Relaxed surfaces of SnNNa (R3m)

Miller indices refer to the conventional cell with roughly a = 3.2 Å, c = 15.7 Å. A slab's termination, or an adsorbate's site, needn't be the most stable one. Unless it was free, the lattice is the bulk crystal's, which may come from another functional.

A (0001) slab (3 N, 3 Na and 3 Sn atoms), relaxed in r2SCAN+rVV10 with the first 3 atoms held:
9
Lattice="3.3136 0 0 -1.6568 2.8696 0 0 0 28.394" pbc="T T F"
Sn 0 1.913 12.87
N 1.657 0.957 13.942
Na 0 0 15.524
Sn 0 0 7.363
N 0 1.913 8.462
Na 1.657 0.957 10
Sn 1.657 0.957 18.414
N 0 0 19.509
Na 0 1.913 21.039

A (11-20) slab (9 N, 9 Na and 9 Sn atoms), relaxed in r2SCAN+rVV10:
27
Lattice="5.7393 0 0 1.9131 5.4597 0 0 0 28.0743" pbc="T T F"
Na 3.312 2.972 6.968
Sn 5.719 1.011 7.138
N 1.909 1.299 7.607
Sn 4.766 5.407 8.9
N 4.837 0.836 9.079
Na 0.952 2.572 9.429
Na 3.845 2.368 10.724
Sn 1.988 5.197 10.674
N 1.979 0.783 10.772
Sn 4.86 5.115 12.346
N 4.857 0.726 12.385
Na 1.022 2.298 12.465
N 1.993 0.671 14.037
Na 3.89 2.286 14.037
Sn 1.979 5.097 14.037
Na 1.022 2.298 15.609
N 4.857 0.726 15.69
Sn 4.86 5.115 15.729
N 1.979 0.783 17.303
Na 3.845 2.368 17.35
Sn 1.988 5.197 17.401
Na 0.952 2.572 18.646
N 4.837 0.836 18.996
Sn 4.766 5.407 19.175
N 1.909 1.299 20.467
Sn 5.719 1.011 20.936
Na 3.312 2.972 21.106

A (10-11) slab (6 N, 6 Na and 6 Sn atoms), relaxed in r2SCAN+rVV10 with the first 8 atoms held:
18
Lattice="3.3136 0 0 -1.6568 5.5428 0 0 0 30.3792" pbc="T T F"
Na 1.657 3.351 11.663
Sn 0 0.901 13.063
N 1.657 2.122 13.82
Na 0 3.846 14.489
Sn 1.657 1.396 15.89
N 0 2.617 16.647
Na 1.657 4.341 17.316
Sn 0 1.891 18.716
Sn -0.002 0.375 7.218
N 1.655 1.374 8.177
Na -0.001 3.027 8.826
Sn 1.658 0.468 10.187
N 0 1.654 10.976
N 1.656 3.085 19.436
Na 0 4.901 19.961
Sn 1.664 2.751 21.663
N 0.009 3.972 22.126
Na 0.01 0.006 22.817

A (10-11) slab (6 N, 6 Na and 6 Sn atoms), relaxed in r2SCAN+rVV10 with the first 8 atoms held:
18
Lattice="3.3136 0 0 -1.6568 5.5428 0 0 0 30.3792" pbc="T T F"
Na 1.657 3.351 11.663
Sn 0 0.901 13.063
N 1.657 2.122 13.82
Na 0 3.846 14.489
Sn 1.657 1.396 15.89
N 0 2.617 16.647
Na 1.657 4.341 17.316
Sn 0 1.891 18.716
Sn 0 0.34 7.303
N 1.657 1.4 8.173
Na 0 3.049 8.807
Sn 1.657 0.472 10.181
N 0 1.655 10.985
N 1.657 3.086 19.434
Na 0 4.9 19.958
Sn 1.657 2.756 21.663
N 0.001 3.976 22.126
Na 0.001 0.015 22.814

A (01-12) slab (6 N, 6 Na and 6 Sn atoms), relaxed in r2SCAN+rVV10 with the first 8 atoms held:
18
Lattice="3.3136 0 0 0 5.7851 0 0 0 31.0443" pbc="T T F"
Na 1.657 0.838 12.802
Sn 0 3.802 12.826
N 1.657 4.497 14.084
Sn 1.657 2.853 15.535
Na 0 5.674 15.51
N 0 3.548 16.792
Sn 0 1.904 18.243
Na 1.657 4.725 18.218
Sn 0 0.686 7.286
N 1.657 0.477 8.596
Sn 1.657 4.69 10.117
Na 0 1.805 10.161
N 0 5.449 11.344
N 1.657 2.616 19.456
Na 0 3.921 20.779
Sn 1.657 1.143 21.161
N 0 2.015 22.212
Na 1.657 2.806 23.548

A (0001) slab (12 N, 12 Na and 12 Sn atoms), relaxed in r2SCAN+rVV10 with the first 16 atoms held:
36
Lattice="6.6272 0 0 -3.3136 5.7393 0 0 0 31.199" pbc="T T F"
Na 0 1.913 12.87
Na 3.314 1.913 12.87
Na -1.657 4.783 12.87
Na 1.657 4.783 12.87
Sn 0 0 15.675
Sn 3.314 0 15.675
Sn -1.657 2.87 15.675
Sn 1.657 2.87 15.675
N 0 1.913 16.747
N 3.314 1.913 16.747
N -1.657 4.783 16.747
N 1.657 4.783 16.747
Na 1.657 0.957 18.329
Na 4.97 0.957 18.329
Na 0 3.826 18.329
Na 3.314 3.826 18.329
Na 0.001 0 7.825
Sn 1.652 0.954 10.239
Sn 4.975 0.954 10.239
Sn 0 3.826 10.209
Sn 3.314 3.832 10.239
N 3.314 0.004 11.307
N 1.66 2.868 11.307
N 4.967 2.868 11.307
N 0 0 11.358
Sn -1.657 4.783 21.081
Sn 0.019 1.924 21.198
Sn 3.295 1.924 21.198
Sn 1.657 4.761 21.198
N 1.657 0.91 22.221
N -0.041 3.85 22.22
N 3.354 3.85 22.221
N 4.97 0.957 22.292
Na -1.657 2.891 23.674
Na -3.295 5.729 23.674
Na -0.019 5.729 23.674
